Relaxed structures from a DFT study of these cases:
- tris(acetylacetonato)ruthenium adsorbed on AlN(0001), with NH2 on three in four of the top Al atoms and NH3 on the rest
- the reaction N-H* + Ru(acac)3 → N-Ru(acac)2* + Hacac (Ru(acac)3 = tris(acetylacetonato)ruthenium) on AlN(0001), with NH2 on three in four of the top Al atoms and NH3 on the rest

They can include metastable forms and reference structures, such as a clean host or a free molecule. Learned potentials proposed many of the starting structures, and made any amorphous part.

A slab (Al48C15H57N60O6Ru, net moment 1 μB), relaxed in r2SCAN+rVV10 with the first 57 atoms held:
187
Lattice="10.7517 0 0 -5.3759 9.3113 0 0 0 35" pbc="T T F"
H 1.787 0.009 6
H -0.886 1.552 6
H 1.786 3.095 6
H 7.163 3.113 6
H 4.49 4.656 6
H 1.787 6.216 6
H 7.163 6.199 6
H -0.885 7.759 6
H 1.787 9.303 6
N 7.169 0.002 7.022
N 4.48 1.552 7.023
N 9.854 1.552 7.022
N 1.793 3.106 7.022
N 7.169 3.103 7.022
N -0.896 4.656 7.023
N 4.478 4.656 7.022
N -3.583 6.209 7.023
N 1.793 6.206 7.022
N -0.897 7.76 7.023
N 4.48 7.759 7.023
N -3.583 9.31 7.023
Al 3.621 0.063 7.587
Al 0.896 1.552 7.617
Al 6.199 1.552 7.587
Al 3.62 3.04 7.587
Al -1.755 3.167 7.587
Al 0.823 4.656 7.587
Al 6.272 4.656 7.617
Al -1.755 6.144 7.587
Al 3.62 6.271 7.587
Al 0.896 7.76 7.617
Al 6.199 7.759 7.587
Al 3.621 9.248 7.587
N 3.584 0 9.482
N 8.96 0 9.482
N 0.896 1.552 9.482
N 6.272 1.552 9.482
N -1.792 3.104 9.482
N 3.584 3.104 9.482
N 0.896 4.656 9.482
N 6.272 4.656 9.482
N -1.792 6.208 9.482
N 3.584 6.208 9.482
N -4.48 7.759 9.482
N 0.896 7.759 9.482
Al 1.792 0 10.07
Al 7.168 0 10.07
Al -0.896 1.552 10.07
Al 4.48 1.552 10.07
Al 1.792 3.104 10.07
Al 7.168 3.104 10.07
Al -0.896 4.656 10.07
Al 4.48 4.656 10.07
Al -3.584 6.208 10.07
Al 1.792 6.208 10.07
Al -0.896 7.759 10.07
Al 4.48 7.759 10.07
N 7.169 0.001 11.977
N -0.893 1.549 11.977
N 4.484 1.542 11.982
N 1.793 3.099 11.959
N 7.169 3.105 11.972
N -0.904 4.657 11.971
N 4.491 4.655 11.957
N 1.789 6.222 11.961
N 7.164 6.208 11.972
N -0.893 7.764 11.974
N 4.477 7.76 11.981
N -3.589 9.309 11.98
Al 0.898 1.555 12.545
Al 3.592 3.109 12.53
Al 0.899 4.664 12.517
Al 3.581 6.195 12.541
Al 6.282 1.554 12.566
Al 8.957 3.101 12.551
Al 6.276 4.654 12.57
Al -1.797 6.218 12.554
Al 0.894 7.768 12.578
Al 6.267 7.751 12.562
Al -1.796 9.303 12.56
Al 3.579 9.31 12.564
N 3.597 3.108 14.413
N 0.9 4.663 14.392
N 3.576 6.177 14.432
N 8.964 0.004 14.486
N 0.906 1.563 14.452
N 6.276 1.56 14.476
N -1.772 3.093 14.466
N 6.287 4.651 14.459
N -1.791 6.217 14.452
N 0.889 7.776 14.477
N 6.255 7.757 14.483
N -1.821 9.309 14.489
Al -0.879 4.667 14.937
Al 1.765 0.015 15.007
Al -0.861 1.552 15.007
Al 4.47 1.56 14.959
Al 1.816 3.133 14.985
Al 1.779 6.205 15.019
Al 4.444 7.723 14.989
Al 7.152 0.007 15.098
Al 7.181 3.105 15.086
Al 4.499 4.641 15.051
Al -3.574 6.194 15.074
Al -0.901 7.756 15.099
N 1.76 3.193 16.821
H -4.926 8.661 16.842
N 4.487 1.597 16.914
N 7.399 3.138 16.948
N 4.555 4.484 16.912
N -0.704 4.702 16.876
N -3.405 6.19 16.903
N 1.866 6.256 16.876
N 4.266 7.532 16.926
N 7.061 0.075 16.957
H 9.093 0.682 16.995
N 9.797 1.433 17.019
H 3.3 7.039 17.004
N -0.817 7.704 16.961
N -4.011 9.091 16.989
H 0.203 4.239 17.088
H 5.308 1.058 17.227
H 9.141 2.218 17.221
H 4.547 2.613 17.17
H 7.367 4.129 17.206
H -0.641 5.693 17.167
H -3.5 8.212 17.19
H 1.276 2.432 17.259
H 5.462 4.659 17.327
H 1.925 5.341 17.308
H -2.487 6.233 17.312
H 1.093 6.724 17.335
H 4.896 6.836 17.319
H -0.073 8.302 17.313
H 3.665 1.2 17.355
H 2.603 3.367 17.351
H -1.457 4.244 17.385
H 7.346 0.892 17.478
H 3.894 5.004 17.474
H 1.955 8.598 17.533
H 6.724 2.704 17.563
H -1.616 7.87 17.556
H 6.711 6.337 17.678
H 4.222 8.262 17.687
C 1.169 0.512 18.284
C -0.292 1.083 18.402
H 1.912 1.304 18.372
O 9.65 0.099 18.901
H 0.242 3.16 18.851
C -0.33 2.334 19.269
H 3.275 4.441 19.325
O -4.247 7.577 19.255
H -1.374 2.632 19.394
H 1.55 4.862 19.542
C -3.95 8.837 19.465
H -1.814 8.982 19.629
O 4.097 6.707 19.819
C 2.55 4.928 19.974
C 2.943 6.358 20.236
H 0.064 2.088 20.253
C -2.703 9.141 20.258
Ru 5.068 8.363 20.524
H 2.685 0.862 20.61
H 2.523 4.382 20.921
C 2.039 7.153 20.949
H 1.06 6.73 21.134
H -2.635 8.472 21.115
O 0.393 0.666 21.619
C 2.333 8.371 21.567
O 3.473 8.937 21.588
H 6.51 0.784 21.917
O 5.66 7.079 21.977
H 0.313 8.571 22.319
C 1.266 9.096 22.338
C 0.801 0.577 22.833
H 1.867 2.427 22.862
C 6.112 7.411 23.127
H 1.588 9.228 23.373
C 1.112 1.906 23.458
H 0.215 2.531 23.452
H 7.079 5.557 23.559
C -4.394 8.717 23.568
C 6.385 6.25 24.041
H 5.458 5.698 24.218
H 1.474 1.809 24.479
H -4.027 8.831 24.58
H 6.798 6.568 24.996

A slab (Al48H36N60), relaxed in r2SCAN+rVV10 with the first 57 atoms held:
144
Lattice="10.7517 0 0 -5.3759 9.3113 0 0 0 35" pbc="T T F"
H 1.787 0.009 6
H -0.886 1.552 6
H 1.786 3.095 6
H 7.163 3.113 6
H 4.49 4.656 6
H 1.787 6.216 6
H 7.163 6.199 6
H -0.885 7.759 6
H 1.787 9.303 6
N 7.169 0.002 7.022
N 4.48 1.552 7.023
N 9.854 1.552 7.022
N 1.793 3.106 7.022
N 7.169 3.103 7.022
N -0.896 4.656 7.023
N 4.478 4.656 7.022
N -3.583 6.209 7.023
N 1.793 6.206 7.022
N -0.897 7.76 7.023
N 4.48 7.759 7.023
N -3.583 9.31 7.023
Al 3.621 0.063 7.587
Al 0.896 1.552 7.617
Al 6.199 1.552 7.587
Al 3.62 3.04 7.587
Al -1.755 3.167 7.587
Al 0.823 4.656 7.587
Al 6.272 4.656 7.617
Al -1.755 6.144 7.587
Al 3.62 6.271 7.587
Al 0.896 7.76 7.617
Al 6.199 7.759 7.587
Al 3.621 9.248 7.587
N 3.584 0 9.482
N 8.96 0 9.482
N 0.896 1.552 9.482
N 6.272 1.552 9.482
N -1.792 3.104 9.482
N 3.584 3.104 9.482
N 0.896 4.656 9.482
N 6.272 4.656 9.482
N -1.792 6.208 9.482
N 3.584 6.208 9.482
N -4.48 7.759 9.482
N 0.896 7.759 9.482
Al 1.792 0 10.07
Al 7.168 0 10.07
Al -0.896 1.552 10.07
Al 4.48 1.552 10.07
Al 1.792 3.104 10.07
Al 7.168 3.104 10.07
Al -0.896 4.656 10.07
Al 4.48 4.656 10.07
Al -3.584 6.208 10.07
Al 1.792 6.208 10.07
Al -0.896 7.759 10.07
Al 4.48 7.759 10.07
N 7.165 3.106 11.949
N 4.483 4.657 11.948
N 1.788 6.211 11.949
N 7.167 6.204 11.949
N -0.891 7.761 11.949
N 1.791 9.307 11.949
N 1.792 0.006 11.951
N -0.891 1.549 11.951
N 4.478 1.553 11.957
N 1.787 3.101 11.951
N -0.896 4.654 11.957
N 4.481 7.761 11.957
Al 8.956 0.004 12.566
Al 6.276 1.549 12.561
Al 0.896 1.552 12.585
Al 3.579 3.111 12.56
Al 8.956 3.096 12.56
Al 0.901 4.658 12.565
Al 6.272 4.656 12.576
Al -1.792 6.213 12.561
Al 3.58 6.205 12.561
Al -4.472 7.761 12.56
Al 0.896 7.76 12.582
Al -1.793 9.306 12.565
N 6.275 1.545 14.441
N 3.576 3.114 14.44
N 8.955 3.092 14.44
N -1.787 6.214 14.44
N 3.576 6.209 14.44
N -4.467 7.761 14.44
N 8.956 -0.001 14.451
N 0.896 1.552 14.468
N 0.896 4.659 14.451
N 6.272 4.656 14.453
N 0.896 7.759 14.458
N -1.79 9.309 14.451
Al 4.481 1.561 14.973
Al -0.905 4.652 14.973
Al 4.487 7.754 14.973
Al 1.799 0.005 15.081
Al 9.856 1.544 15.081
Al 1.784 3.108 15.081
Al 7.162 3.105 15.071
Al 4.483 4.66 15.072
Al 1.785 6.21 15.085
Al 7.169 6.202 15.071
Al -0.89 7.765 15.085
Al 1.793 9.303 15.086
N 7.175 0.026 16.932
N 1.877 0.085 16.941
N 9.886 1.438 16.942
N 4.439 1.658 16.913
N 1.675 3.137 16.94
N 7.209 3.128 16.932
N -0.966 4.571 16.913
N 4.481 4.607 16.932
N 1.819 6.194 16.932
N 7.126 6.231 16.932
N 4.588 7.741 16.913
N -0.923 7.751 16.931
H 3.587 1.169 17.232
H 4.408 2.665 17.179
H -1.823 4.043 17.18
H -0.117 4.075 17.231
H 5.474 7.263 17.181
H 4.592 8.724 17.232
H 1.005 0.429 17.332
H 5.272 1.229 17.314
H -0.131 2.021 17.33
H 1.819 2.213 17.336
H 7.208 2.166 17.27
H 6.377 3.534 17.345
H 3.648 5.088 17.271
H 5.249 5.125 17.346
H 7.191 5.307 17.345
H -1.009 5.508 17.311
H -2.792 6.711 17.271
H 3.798 7.235 17.311
H 9.044 1.776 17.393
H 2.377 3.709 17.393
H 1.776 7.08 17.414
H -0.144 7.349 17.43
H -3.368 8.499 17.393
H 1.055 8.881 17.436
H 7.994 0.099 17.515
H 1.449 5.464 17.519
H -1.39 8.429 17.512

A slab (Al48C10H49N60O4Ru, net moment 1 μB), relaxed in r2SCAN+rVV10 with the first 57 atoms held:
172
Lattice="10.7517 0 0 -5.3759 9.3113 0 0 0 35" pbc="T T F"
H 1.787 0.009 6
H -0.886 1.552 6
H 1.786 3.095 6
H 7.163 3.113 6
H 4.49 4.656 6
H 1.787 6.216 6
H 7.163 6.199 6
H -0.885 7.759 6
H 1.787 9.303 6
N 7.169 0.002 7.022
N 4.48 1.552 7.023
N 9.854 1.552 7.022
N 1.793 3.106 7.022
N 7.169 3.103 7.022
N -0.896 4.656 7.023
N 4.478 4.656 7.022
N -3.583 6.209 7.023
N 1.793 6.206 7.022
N -0.897 7.76 7.023
N 4.48 7.759 7.023
N -3.583 9.31 7.023
Al 3.621 0.063 7.587
Al 0.896 1.552 7.617
Al 6.199 1.552 7.587
Al 3.62 3.04 7.587
Al -1.755 3.167 7.587
Al 0.823 4.656 7.587
Al 6.272 4.656 7.617
Al -1.755 6.144 7.587
Al 3.62 6.271 7.587
Al 0.896 7.76 7.617
Al 6.199 7.759 7.587
Al 3.621 9.248 7.587
N 3.584 0 9.482
N 8.96 0 9.482
N 0.896 1.552 9.482
N 6.272 1.552 9.482
N -1.792 3.104 9.482
N 3.584 3.104 9.482
N 0.896 4.656 9.482
N 6.272 4.656 9.482
N -1.792 6.208 9.482
N 3.584 6.208 9.482
N -4.48 7.759 9.482
N 0.896 7.759 9.482
Al 1.792 0 10.07
Al 7.168 0 10.07
Al -0.896 1.552 10.07
Al 4.48 1.552 10.07
Al 1.792 3.104 10.07
Al 7.168 3.104 10.07
Al -0.896 4.656 10.07
Al 4.48 4.656 10.07
Al -3.584 6.208 10.07
Al 1.792 6.208 10.07
Al -0.896 7.759 10.07
Al 4.48 7.759 10.07
N 1.786 0.013 11.938
N 4.484 4.655 11.948
N 1.79 6.213 11.944
N 7.167 6.195 11.941
N -0.891 7.763 11.948
N 9.852 1.547 11.956
N 4.488 1.56 11.955
N 1.786 3.106 11.954
N 7.167 3.1 11.958
N -0.887 4.649 11.958
N 4.477 7.762 11.961
N 1.788 9.307 11.957
Al 3.578 0.009 12.54
Al -1.79 6.206 12.542
Al -4.466 7.759 12.535
Al 8.948 0.002 12.579
Al 6.279 1.546 12.585
Al 0.888 1.558 12.58
Al 3.579 3.11 12.563
Al 8.959 3.098 12.574
Al 6.271 4.648 12.58
Al 0.909 4.668 12.58
Al 3.576 6.198 12.559
Al 0.9 7.755 12.585
N 3.565 0.026 14.404
N 3.572 3.11 14.442
N -1.784 6.207 14.411
N 3.581 6.197 14.434
N -4.448 7.753 14.4
N 6.277 1.533 14.489
N 0.876 1.561 14.458
N -1.787 3.102 14.46
N 6.272 4.642 14.46
N 0.918 4.687 14.473
N 0.891 7.751 14.463
N 3.565 9.294 14.483
Al 4.513 7.735 14.933
Al 1.786 0.005 15.044
Al 4.466 1.555 14.991
Al -0.888 4.673 14.977
Al -3.567 6.199 15.043
Al -0.922 7.782 15.012
Al 9.842 1.538 15.099
Al 1.778 3.11 15.074
Al 7.174 3.103 15.104
Al 4.482 4.651 15.071
Al 1.779 9.272 15.129
Al 1.812 6.242 15.152
N 4.689 7.552 16.816
N -1.062 8.033 16.798
N 1.746 0.093 16.906
N 9.778 1.409 16.93
N 4.326 1.711 16.932
N 1.614 3.112 16.93
N 4.497 4.537 16.936
N -0.844 4.582 16.906
N 7.165 6.197 16.905
N 7.269 3.159 16.954
N 1.941 6.304 17.029
H 5.575 7.034 17.04
H 0.492 8.94 17.005
N 1.523 9.093 17.031
H 0.839 0.509 17.132
H 4.333 2.741 17.146
H -0.019 3.972 17.125
H 3.433 1.282 17.216
H -1.718 4.146 17.227
H 7.259 5.241 17.242
H -2.769 6.698 17.245
H 3.883 7.045 17.192
H -1.798 8.604 17.183
H 1.64 2.182 17.332
H 3.701 5.025 17.343
H 4.719 8.451 17.283
H 7.905 2.484 17.364
H 5.307 4.971 17.365
H -0.691 5.44 17.437
H 1.646 5.418 17.435
H -3.633 8.506 17.376
H 7.071 0.647 17.535
H 9.178 0.805 17.473
H 5.067 1.257 17.453
H 6.439 3.234 17.526
H 2.3 3.642 17.453
H -0.69 7.441 17.522
H -0.519 2.051 17.562
Ru 1.799 7.558 18.569
O -0.015 6.555 18.885
O 3.479 8.61 18.908
H 0.604 0.195 19.288
H -2.579 5.74 19.391
H -1.326 4.627 19.94
O 2.259 6.125 19.935
C -0.732 6.676 19.937
C 4.286 8.324 19.868
O 1.204 8.934 20.027
C 10.687 0.076 20.145
C -1.773 5.606 20.12
H -0.571 1.032 20.292
C 3.352 6.108 20.581
C 4.301 7.145 20.61
H 3.823 4.04 20.683
C 0.214 8.814 20.809
C -0.671 7.726 20.854
H -4.842 9.156 21.024
H -2.207 5.63 21.118
H 5.101 1.54 21.176
H 5.119 7.031 21.309
C 3.598 4.857 21.376
H -1.407 7.723 21.646
C 5.384 0.656 21.754
H 2.694 4.58 21.919
H 4.43 4.962 22.07
H 6.326 0.889 22.253
H 4.611 0.458 22.493

A slab (Al48C10H49N60O4Ru, net moment 1 μB), relaxed in r2SCAN+rVV10 with the first 57 atoms held:
172
Lattice="10.7517 0 0 -5.3759 9.3113 0 0 0 35" pbc="T T F"
H 1.787 0.009 6
H -0.886 1.552 6
H 1.786 3.095 6
H 7.163 3.113 6
H 4.49 4.656 6
H 1.787 6.216 6
H 7.163 6.199 6
H -0.885 7.759 6
H 1.787 9.303 6
N 7.169 0.002 7.022
N 4.48 1.552 7.023
N 9.854 1.552 7.022
N 1.793 3.106 7.022
N 7.169 3.103 7.022
N -0.896 4.656 7.023
N 4.478 4.656 7.022
N -3.583 6.209 7.023
N 1.793 6.206 7.022
N -0.897 7.76 7.023
N 4.48 7.759 7.023
N -3.583 9.31 7.023
Al 3.621 0.063 7.587
Al 0.896 1.552 7.617
Al 6.199 1.552 7.587
Al 3.62 3.04 7.587
Al -1.755 3.167 7.587
Al 0.823 4.656 7.587
Al 6.272 4.656 7.617
Al -1.755 6.144 7.587
Al 3.62 6.271 7.587
Al 0.896 7.76 7.617
Al 6.199 7.759 7.587
Al 3.621 9.248 7.587
N 3.584 0 9.482
N 8.96 0 9.482
N 0.896 1.552 9.482
N 6.272 1.552 9.482
N -1.792 3.104 9.482
N 3.584 3.104 9.482
N 0.896 4.656 9.482
N 6.272 4.656 9.482
N -1.792 6.208 9.482
N 3.584 6.208 9.482
N -4.48 7.759 9.482
N 0.896 7.759 9.482
Al 1.792 0 10.07
Al 7.168 0 10.07
Al -0.896 1.552 10.07
Al 4.48 1.552 10.07
Al 1.792 3.104 10.07
Al 7.168 3.104 10.07
Al -0.896 4.656 10.07
Al 4.48 4.656 10.07
Al -3.584 6.208 10.07
Al 1.792 6.208 10.07
Al -0.896 7.759 10.07
Al 4.48 7.759 10.07
N 1.786 0.013 11.938
N 4.484 4.655 11.948
N 1.79 6.213 11.944
N 7.167 6.195 11.941
N -0.891 7.763 11.947
N 9.852 1.547 11.956
N 4.488 1.56 11.955
N 1.786 3.106 11.954
N 7.167 3.1 11.958
N -0.887 4.649 11.958
N 4.477 7.762 11.961
N 1.788 9.307 11.957
Al 3.578 0.009 12.54
Al -1.79 6.206 12.542
Al -4.466 7.759 12.535
Al 8.948 0.002 12.579
Al 6.279 1.546 12.585
Al 0.888 1.558 12.58
Al 3.579 3.11 12.563
Al 8.959 3.098 12.574
Al 6.271 4.648 12.58
Al 0.909 4.668 12.58
Al 3.576 6.198 12.559
Al 0.9 7.755 12.585
N 3.565 0.026 14.405
N 3.572 3.11 14.442
N -1.784 6.207 14.411
N 3.581 6.196 14.433
N -4.448 7.754 14.4
N 6.277 1.533 14.488
N 0.876 1.561 14.458
N -1.787 3.102 14.46
N 6.272 4.642 14.46
N 0.917 4.686 14.473
N 0.89 7.751 14.463
N 3.565 9.294 14.483
Al 4.513 7.735 14.934
Al 1.786 0.005 15.044
Al 4.466 1.555 14.991
Al -0.888 4.673 14.978
Al -3.567 6.199 15.043
Al -0.922 7.781 15.013
Al 9.841 1.538 15.099
Al 1.778 3.11 15.074
Al 7.174 3.103 15.104
Al 4.482 4.651 15.071
Al 1.778 9.272 15.128
Al 1.812 6.242 15.152
N 4.689 7.554 16.816
N -1.062 8.031 16.799
N 1.746 0.094 16.906
N 9.779 1.409 16.93
N 4.326 1.71 16.932
N 1.613 3.112 16.93
N 4.496 4.537 16.936
N -0.844 4.582 16.906
N 7.164 6.197 16.904
N 7.268 3.159 16.954
N 1.942 6.305 17.028
H 5.574 7.035 17.041
H 0.491 8.939 17.006
N 1.522 9.094 17.03
H 0.839 0.51 17.131
H 4.332 2.741 17.146
H -0.019 3.971 17.125
H 3.432 1.281 17.215
H -1.718 4.146 17.228
H 7.258 5.24 17.241
H -2.771 6.698 17.245
H 3.882 7.049 17.193
H -1.797 8.602 17.186
H 1.64 2.182 17.333
H 3.699 5.025 17.341
H 4.72 8.453 17.282
H 7.903 2.484 17.366
H 5.305 4.973 17.366
H -0.69 5.44 17.438
H 1.645 5.42 17.435
H -3.633 8.508 17.378
H 7.069 0.648 17.535
H 9.176 0.807 17.473
H 5.067 1.257 17.453
H 6.438 3.236 17.526
H 2.297 3.643 17.454
H -0.686 7.441 17.522
H -0.52 2.053 17.562
Ru 1.802 7.56 18.567
O -0.01 6.55 18.885
O 3.477 8.617 18.907
H 0.591 0.227 19.287
H -2.568 5.723 19.376
O 2.272 6.12 19.923
C -0.735 6.679 19.931
C 4.292 8.327 19.86
H -1.317 4.627 19.96
O 1.197 8.942 20.018
C 10.684 0.083 20.148
C -1.772 5.606 20.118
H -0.584 1.031 20.319
H 3.863 4.032 20.61
C 3.375 6.097 20.553
C 4.32 7.137 20.585
C -0.684 7.738 20.838
C 0.199 8.828 20.791
H -4.835 9.153 21.017
H 5.049 1.55 21.125
H -2.22 5.643 21.109
C 3.639 4.833 21.322
H 5.145 7.018 21.275
H -1.426 7.74 21.625
C 5.351 0.681 21.717
H 2.744 4.538 21.87
H 4.479 4.932 22.008
H 6.288 0.94 22.211
H 4.582 0.482 22.461

A slab (Al48C10H49N60O4Ru, net moment 1 μB), relaxed in r2SCAN+rVV10 with the first 57 atoms held:
172
Lattice="10.7517 0 0 -5.3759 9.3113 0 0 0 35" pbc="T T F"
H 1.787 0.009 6
H -0.886 1.552 6
H 1.786 3.095 6
H 7.163 3.113 6
H 4.49 4.656 6
H 1.787 6.216 6
H 7.163 6.199 6
H -0.885 7.759 6
H 1.787 9.303 6
N 7.169 0.002 7.022
N 4.48 1.552 7.023
N 9.854 1.552 7.022
N 1.793 3.106 7.022
N 7.169 3.103 7.022
N -0.896 4.656 7.023
N 4.478 4.656 7.022
N -3.583 6.209 7.023
N 1.793 6.206 7.022
N -0.897 7.76 7.023
N 4.48 7.759 7.023
N -3.583 9.31 7.023
Al 3.621 0.063 7.587
Al 0.896 1.552 7.617
Al 6.199 1.552 7.587
Al 3.62 3.041 7.587
Al -1.755 3.167 7.587
Al 0.823 4.656 7.587
Al 6.272 4.656 7.617
Al -1.755 6.144 7.587
Al 3.62 6.271 7.587
Al 0.896 7.76 7.617
Al 6.199 7.759 7.587
Al 3.621 9.248 7.587
N 3.584 0 9.482
N 8.96 0 9.482
N 0.896 1.552 9.482
N 6.272 1.552 9.482
N -1.792 3.104 9.482
N 3.584 3.104 9.482
N 0.896 4.656 9.482
N 6.272 4.656 9.482
N -1.792 6.207 9.482
N 3.584 6.207 9.482
N -4.48 7.759 9.482
N 0.896 7.759 9.482
Al 1.792 0 10.07
Al 7.168 0 10.07
Al -0.896 1.552 10.07
Al 4.48 1.552 10.07
Al 1.792 3.104 10.07
Al 7.168 3.104 10.07
Al -0.896 4.656 10.07
Al 4.48 4.656 10.07
Al -3.584 6.207 10.07
Al 1.792 6.207 10.07
Al -0.896 7.759 10.07
Al 4.48 7.759 10.07
N 1.788 3.111 11.943
N -0.882 7.752 11.949
N -3.587 9.31 11.939
N 1.787 9.309 11.946
N -0.896 1.554 11.956
N 4.48 1.553 11.958
N 7.164 3.104 11.955
N -0.899 4.651 11.964
N 4.489 4.66 11.951
N 1.79 6.217 11.956
N 7.166 6.197 11.951
N 4.479 7.76 11.954
Al 3.578 3.116 12.549
Al -1.794 9.297 12.541
Al 8.948 0 12.564
Al 6.281 1.545 12.57
Al 0.904 1.555 12.558
Al 8.948 3.099 12.578
Al 6.274 4.649 12.593
Al 0.899 4.665 12.568
Al -1.795 6.212 12.563
Al 3.583 6.205 12.565
Al -4.476 7.754 12.554
Al 0.905 7.77 12.604
N 0.925 1.557 14.421
N 3.571 3.121 14.426
N -1.798 6.212 14.443
N 3.59 6.205 14.448
N -4.473 7.747 14.431
N -1.795 9.287 14.406
N 3.572 9.307 14.437
N 6.266 1.54 14.455
N 8.938 3.095 14.479
N 6.274 4.636 14.485
N 0.892 4.677 14.454
N 0.915 7.784 14.493
Al 4.456 1.546 14.919
Al -0.865 1.529 15.03
Al -0.911 4.657 14.986
Al 4.485 7.765 14.977
Al -3.578 9.306 15.04
Al 1.78 3.112 15.058
Al 7.144 3.06 15.123
Al 4.473 4.652 15.07
Al 1.805 6.232 15.097
Al 7.168 6.195 15.076
Al -0.883 7.76 15.067
Al 7.184 0.032 15.186
N -0.726 1.334 16.827
N 4.276 1.497 16.804
N 1.881 0.043 16.901
N 1.643 3.167 16.906
N 4.493 4.546 16.926
N -0.822 4.722 16.926
N 7.112 6.203 16.94
N 1.93 6.341 16.935
N -0.84 7.648 16.922
N 4.576 7.804 16.911
H 3.382 0.992 17.04
N 6.913 2.951 17.037
N 7.287 0.172 17.057
H 1.013 0.479 17.219
H 5.032 0.966 17.236
H 4.289 2.411 17.245
H 6.013 3.439 17.172
H 0.076 4.266 17.152
H -0.81 5.732 17.188
H 5.413 7.288 17.222
H 4.667 8.808 17.166
H 9.124 1.202 17.267
H -0.241 2.073 17.315
H 3.715 7.429 17.31
H -0.027 8.108 17.324
H -3.512 8.43 17.318
H 1.923 4.013 17.381
H 3.672 4.192 17.394
H 6.844 5.344 17.398
H 2.621 5.798 17.429
H -2.8 6.516 17.414
H -1.606 8.112 17.396
H 1.868 2.368 17.484
H 7.573 3.577 17.489
H -1.511 4.225 17.482
H 4.89 5.273 17.504
H 1.142 6.514 17.541
H 1.951 8.545 17.456
Ru 7.129 1.429 18.585
O 8.79 2.562 18.875
O 5.363 0.406 18.975
H 0.556 3.474 19.243
H -2.679 9.086 19.401
C -1.141 2.319 19.833
H -1.475 7.896 19.901
O 7.671 0.031 19.961
C 4.577 0.609 19.954
O 6.563 2.801 20.068
C -0.14 3.412 20.084
C -1.878 8.885 20.121
H -0.658 4.371 20.153
C 8.761 0.086 20.609
C 9.67 1.159 20.603
C 4.593 1.709 20.819
C 5.536 2.746 20.806
H 3.754 7.311 20.832
H 0.43 3.243 20.995
H 5.195 4.822 21.148
H -2.303 8.899 21.123
H -0.259 1.095 21.303
C 3.67 8.196 21.469
H 3.809 1.758 21.562
C 5.357 3.916 21.738
H 4.586 8.304 22.046
H 2.83 8.023 22.145
H 6.276 4.069 22.307
H 4.52 3.784 22.42
